Relaxed structures: Pmmn RuB2(110) on I4/mmm K2MgH4(001)

3 cells of RuB2(110) on 4 of K2MgH4(001), with [001] along [010]; the film is strained by −1.3% and −2.6% in the plane and +1.5% along its normal. The learned potential PET-MAD placed the film on the substrate, for up to three pairs of terminations. DFT then relaxed up to 6 Å on each side of the interface, with the rest of the substrate held and the rest of the film rigid, and the same atoms of each slab alone.

The interface (60 B, 48 H, 24 K, 12 Mg and 30 Ru atoms), relaxed in r2SCAN+rVV10:
174
Lattice="3.9862 0 0 0 15.9447 0 0 0 44.8" pbc="T T F"
K 1.99 1.988 6.936
H 3.979 3.982 6.9
K 1.99 5.974 6.936
H 3.979 7.968 6.9
K 1.99 9.96 6.936
H 3.979 11.955 6.9
K 1.99 13.947 6.936
H 3.979 15.941 6.9
H 1.991 0.004 8.89
Mg 3.985 0 8.874
H 0.003 1.993 8.894
H 1.991 3.99 8.89
Mg 3.985 3.986 8.874
H 0.003 5.98 8.894
H 1.991 7.976 8.89
Mg 3.985 7.973 8.874
H 0.003 9.966 8.894
H 1.991 11.963 8.89
Mg 3.985 11.959 8.874
H 0.003 13.952 8.894
K 1.987 1.989 10.81
K 1.987 5.975 10.81
K 1.987 9.961 10.81
K 1.987 13.947 10.81
H 3.983 -0.001 10.878
H 3.983 3.985 10.878
H 3.983 7.971 10.878
H 3.983 11.957 10.878
K 0 0 13.63
H 1.993 1.993 13.58
K 0 3.986 13.63
H 1.993 5.979 13.58
K 0 7.972 13.63
H 1.993 9.965 13.58
K 0 11.959 13.63
H 1.993 13.952 13.58
H 1.993 0 15.579
H 0 1.993 15.579
Mg 1.993 1.993 15.579
H 1.993 3.986 15.579
H 0 5.979 15.579
Mg 1.993 5.979 15.579
H 1.993 7.972 15.579
H 0 9.965 15.579
Mg 1.993 9.965 15.579
H 1.993 11.959 15.579
H 0 13.952 15.579
Mg 1.993 13.952 15.579
K 0 0 17.528
K 0 3.986 17.528
K 0 7.972 17.528
K 0 11.959 17.528
H 1.993 1.993 17.578
H 1.993 5.979 17.578
H 1.993 9.965 17.578
H 1.993 13.952 17.578
H 0.015 0.003 20.297
H 0.003 3.981 20.301
H 0.003 7.974 20.297
H 0.015 11.954 20.299
K 2.01 13.952 20.349
K 2.002 1.991 20.355
K 1.995 5.979 20.35
K 2.002 9.963 20.352
H 2.011 -0.001 22.283
H 0.011 1.993 22.302
Mg 0.002 3.989 22.295
H 1.995 3.985 22.293
H 0.001 5.977 22.28
Mg 0.002 7.967 22.294
H 1.996 7.972 22.282
H 0.009 9.966 22.3
Mg 0.018 11.961 22.293
H 2.011 11.957 22.29
H 0.019 13.948 22.279
Mg 0.018 15.939 22.294
K 2.021 1.987 24.301
H 3.977 4.011 24.272
K 1.969 5.979 24.311
H 0.012 7.947 24.263
K 1.987 9.96 24.303
H 0.029 11.982 24.269
K 2.04 13.951 24.308
H 0.011 15.916 24.265
B 3.461 4.786 27.216
B 0.582 7.458 27.203
B 0.593 12.759 27.219
B 3.471 15.43 27.201
B 0.583 2.126 27.261
B 3.47 10.097 27.26
Ru 2.607 1.317 27.726
Ru 1.435 3.976 27.703
Ru 2.612 6.634 27.71
Ru 1.446 9.289 27.727
Ru 2.619 11.949 27.702
Ru 1.441 14.606 27.711
B 3.457 3.232 28.04
B 0.589 5.889 28.018
B 0.597 11.204 28.038
B 3.464 13.862 28.019
B 0.586 0.563 28.053
B 3.467 8.535 28.054
B 3.48 0.93 29.611
B 0.576 3.591 29.6
B 3.48 6.245 29.598
B 0.574 8.902 29.612
B 3.477 11.563 29.6
B 0.573 14.218 29.598
Ru 1.44 0.183 30.143
Ru 2.616 2.845 30.144
Ru 1.44 5.5 30.136
Ru 2.614 8.155 30.144
Ru 1.437 10.818 30.144
Ru 2.613 13.472 30.137
B 0.57 2.081 30.605
B 3.486 4.737 30.604
B 0.568 7.39 30.606
B 3.483 10.053 30.605
B 0.567 12.709 30.603
B 3.486 15.363 30.607
B 3.477 2.423 32.083
B 0.577 5.081 32.084
B 3.477 7.738 32.083
B 0.577 10.396 32.084
B 3.477 13.053 32.083
B 0.577 15.711 32.084
Ru 1.427 1.661 32.579
Ru 2.627 4.319 32.581
Ru 1.427 6.976 32.579
Ru 2.627 9.634 32.581
Ru 1.427 12.291 32.579
Ru 2.627 14.949 32.581
B 3.476 0.901 33.077
B 0.577 3.557 33.075
B 3.476 6.216 33.077
B 0.577 8.871 33.075
B 3.476 11.531 33.077
B 0.577 14.186 33.075
B 0.574 1.232 34.548
B 3.482 3.89 34.548
B 0.574 6.547 34.548
B 3.482 9.205 34.548
B 0.574 11.862 34.548
B 3.482 14.52 34.548
Ru 2.625 0.471 35.01
Ru 1.432 3.128 35.007
Ru 2.625 5.786 35.01
Ru 1.432 8.443 35.007
Ru 2.625 11.101 35.01
Ru 1.432 13.758 35.007
B 3.479 2.377 35.547
B 0.579 5.035 35.545
B 3.479 7.692 35.547
B 0.579 10.349 35.545
B 3.479 13.007 35.547
B 0.579 15.664 35.545
B 3.466 0.101 37.13
B 0.596 2.76 37.134
B 3.466 5.416 37.13
B 0.596 8.074 37.134
B 3.466 10.731 37.13
B 0.596 13.389 37.134
Ru 2.624 2.013 37.455
Ru 1.436 4.67 37.451
Ru 2.624 7.328 37.455
Ru 1.436 9.985 37.451
Ru 2.624 12.643 37.455
Ru 1.436 15.3 37.451
B 0.599 1.191 37.893
B 3.458 3.848 37.89
B 0.599 6.506 37.893
B 3.458 9.163 37.89
B 0.599 11.821 37.893
B 3.458 14.478 37.89

The strained slab of Pmmn RuB2(110) alone (60 B and 30 Ru atoms), relaxed in r2SCAN+rVV10:
90
Lattice="3.9862 0 0 0 15.9447 0 0 0 24" pbc="T T F"
B 0.591 2.127 6.663
B 3.462 4.784 6.663
B 0.591 7.442 6.663
B 3.462 10.099 6.663
B 0.591 12.757 6.663
B 3.462 15.414 6.663
Ru 2.613 1.318 7.132
Ru 1.44 3.975 7.132
Ru 2.613 6.633 7.132
Ru 1.44 9.29 7.132
Ru 2.613 11.948 7.132
Ru 1.44 14.605 7.132
B 0.593 0.564 7.451
B 3.461 3.222 7.451
B 0.593 5.879 7.451
B 3.461 8.537 7.451
B 0.593 11.194 7.451
B 3.461 13.852 7.451
B 3.478 0.932 9.02
B 0.575 3.589 9.02
B 3.478 6.246 9.02
B 0.575 8.904 9.02
B 3.478 11.561 9.02
B 0.575 14.219 9.02
Ru 1.439 0.185 9.557
Ru 2.615 2.843 9.558
Ru 1.439 5.5 9.557
Ru 2.615 8.158 9.558
Ru 1.439 10.815 9.557
Ru 2.615 13.473 9.558
B 0.567 2.078 10.023
B 3.486 4.736 10.024
B 0.567 7.393 10.023
B 3.486 10.051 10.024
B 0.567 12.708 10.023
B 3.486 15.366 10.024
B 3.476 2.423 11.501
B 0.577 5.081 11.502
B 3.476 7.738 11.501
B 0.577 10.396 11.502
B 3.476 13.053 11.501
B 0.577 15.711 11.502
Ru 1.427 1.661 11.997
Ru 2.627 4.319 11.999
Ru 1.427 6.976 11.997
Ru 2.627 9.634 11.999
Ru 1.427 12.29 11.997
Ru 2.627 14.949 11.999
B 3.475 0.901 12.495
B 0.577 3.556 12.493
B 3.475 6.216 12.495
B 0.577 8.871 12.493
B 3.475 11.531 12.495
B 0.577 14.186 12.493
B 0.574 1.232 13.966
B 3.482 3.89 13.967
B 0.574 6.547 13.966
B 3.482 9.205 13.967
B 0.574 11.862 13.966
B 3.482 14.52 13.967
Ru 2.625 0.471 14.428
Ru 1.432 3.128 14.425
Ru 2.625 5.786 14.428
Ru 1.432 8.443 14.425
Ru 2.625 11.101 14.428
Ru 1.432 13.758 14.425
B 3.479 2.377 14.966
B 0.579 5.034 14.963
B 3.479 7.692 14.966
B 0.579 10.349 14.963
B 3.479 13.006 14.966
B 0.579 15.664 14.963
B 3.466 0.101 16.549
B 3.466 5.416 16.549
B 3.466 10.731 16.549
B 0.596 2.759 16.552
B 0.596 8.074 16.552
B 0.596 13.389 16.552
Ru 2.624 2.013 16.873
Ru 1.436 4.67 16.869
Ru 2.624 7.328 16.873
Ru 1.436 9.985 16.869
Ru 2.624 12.643 16.873
Ru 1.436 15.3 16.869
B 0.599 1.191 17.311
B 3.458 3.848 17.308
B 0.599 6.506 17.311
B 3.458 9.163 17.308
B 0.599 11.821 17.311
B 3.458 14.478 17.308
